Relaxed point defects in LaInNi (P-62m)

Each is one defect in a periodic cell, named by the atoms that it adds and removes. Nearby atoms may have rearranged, and its site needn't be the most stable one. Unless it was free, the lattice is the bulk crystal's, which may come from another functional.

One interstitial H atom (HIn6La6Ni6), relaxed in r2SCAN with the lattice free:
19
Lattice="-3.8518 -6.6715 0 7.7035 0 0 0 0 7.9019" pbc="T T T"
Ni 3.855 -2.229 0.047
La 0.63 -6.645 1.973
La -2.21 -3.9 1.972
La 1.588 -2.813 1.972
Ni 0.003 -0.005 1.972
In -1.984 -6.653 3.946
In 2.902 -5.074 3.946
Ni 3.855 -2.229 3.898
In -0.909 -1.632 3.946
Ni 0.003 -4.453 4.123
H 0.003 -4.453 5.923
La 5.39 -3.875 5.923
La 1.661 -2.735 5.923
La 4.513 -0.076 5.923
Ni 0.003 -0.005 5.923
Ni 0.003 -4.453 7.724
In -1.984 -6.653 7.901
In 2.902 -5.074 7.901
In -0.909 -1.632 7.901
